Relaxed surfaces of Ni2As (Cmc21)

Miller indices refer to the conventional cell with roughly a = 3.2 Å, b = 15.1 Å, c = 6.0 Å. A slab's termination, or an adsorbate's site, needn't be the most stable one. Unless it was free, the lattice is the bulk crystal's, which may come from another functional.

A (010) slab (4 As and 8 Ni atoms), relaxed in RPBE:
12
Lattice="3.2442 0 0 0 6.1358 0 0 0 20.2738" pbc="T T F"
As 0 1.367 7.108
Ni 1.622 5.85 7.471
Ni 0 3.728 7.651
Ni 1.622 2.011 8.814
As 1.622 4.314 9.24
Ni 0 0.046 9.519
Ni 0 3.114 10.755
As 1.622 1.246 11.034
Ni 1.622 5.079 11.46
Ni 0 0.66 12.622
Ni 1.622 2.782 12.803
As 0 4.435 13.166

A (010) slab with CO added as an adsorbate (8 As, 1 C, 16 Ni and 1 O atoms), relaxed in RPBE with the first 12 atoms held:
26
Lattice="-6.4884 0 0 -3.2442 -6.1358 0 0 0 20.2738" pbc="T T F"
As -6.488 -4.769 5.858
As -3.244 -4.769 5.858
Ni -4.866 -0.286 6.221
Ni -1.622 -0.286 6.221
Ni -6.488 -2.408 6.401
Ni -3.244 -2.408 6.401
Ni -8.111 -4.124 7.564
Ni -4.866 -4.124 7.564
As -4.866 -1.822 7.99
As -1.622 -1.822 7.99
Ni -6.488 -6.09 8.269
Ni -3.244 -6.09 8.269
Ni -6.488 -2.906 9.404
Ni -3.244 -3.162 9.667
As -8.032 -4.905 9.764
As -4.944 -4.905 9.764
Ni -4.783 -1.093 10.251
Ni -1.705 -1.093 10.251
Ni -3.244 -5.322 11.285
Ni -6.489 -5.654 11.529
Ni -7.768 -3.433 11.648
Ni -5.209 -3.433 11.648
As -3.244 -2.072 11.949
As -6.488 -1.422 11.919
C -6.488 -4.381 12.927
O -6.489 -4.386 14.116

A (010) slab with CO added as an adsorbate (8 As, 1 C, 16 Ni and 1 O atoms), relaxed in RPBE with the first 12 atoms held:
26
Lattice="-6.4884 0 0 -3.2442 -6.1358 0 0 0 20.2738" pbc="T T F"
As -6.488 -4.769 5.858
As -3.244 -4.769 5.858
Ni -4.866 -0.286 6.221
Ni -1.622 -0.286 6.221
Ni -6.488 -2.408 6.401
Ni -3.244 -2.408 6.401
Ni -8.111 -4.124 7.564
Ni -4.866 -4.124 7.564
As -4.866 -1.822 7.99
As -1.622 -1.822 7.99
Ni -6.488 -6.09 8.269
Ni -3.244 -6.09 8.269
Ni -6.443 -3.017 9.428
Ni -3.3 -3.079 9.614
As -4.898 -4.922 9.703
As -8.109 -4.887 9.86
Ni -1.586 -1.086 10.175
Ni -4.901 -1.021 10.287
Ni -6.288 -5.562 11.536
Ni -3.492 -5.377 11.548
Ni -7.931 -3.32 11.527
Ni -5.056 -3.354 11.631
As -3.219 -1.835 11.896
As -6.513 -1.561 12.04
C -5.002 -4.81 12.888
O -4.979 -4.955 14.068

A (010) slab (8 As and 16 Ni atoms), relaxed in RPBE with the first 12 atoms held:
24
Lattice="-6.4884 0 0 -3.2442 -6.1358 0 0 0 20.2738" pbc="T T F"
As -6.488 -4.769 5.858
As -3.244 -4.769 5.858
Ni -4.866 -0.286 6.221
Ni -1.622 -0.286 6.221
Ni -6.488 -2.408 6.401
Ni -3.244 -2.408 6.401
Ni -8.111 -4.124 7.564
Ni -4.866 -4.124 7.564
As -4.866 -1.822 7.99
As -1.622 -1.822 7.99
Ni -6.488 -6.09 8.269
Ni -3.244 -6.09 8.269
Ni -6.488 -2.974 9.389
Ni -3.244 -3.088 9.599
As -8.064 -4.901 9.786
As -4.913 -4.901 9.786
Ni -4.899 -1.067 10.227
Ni -1.59 -1.067 10.227
Ni -6.489 -5.583 11.403
Ni -3.244 -5.347 11.356
Ni -7.843 -3.347 11.537
Ni -5.134 -3.347 11.538
As -3.244 -1.912 11.838
As -6.488 -1.493 12.039
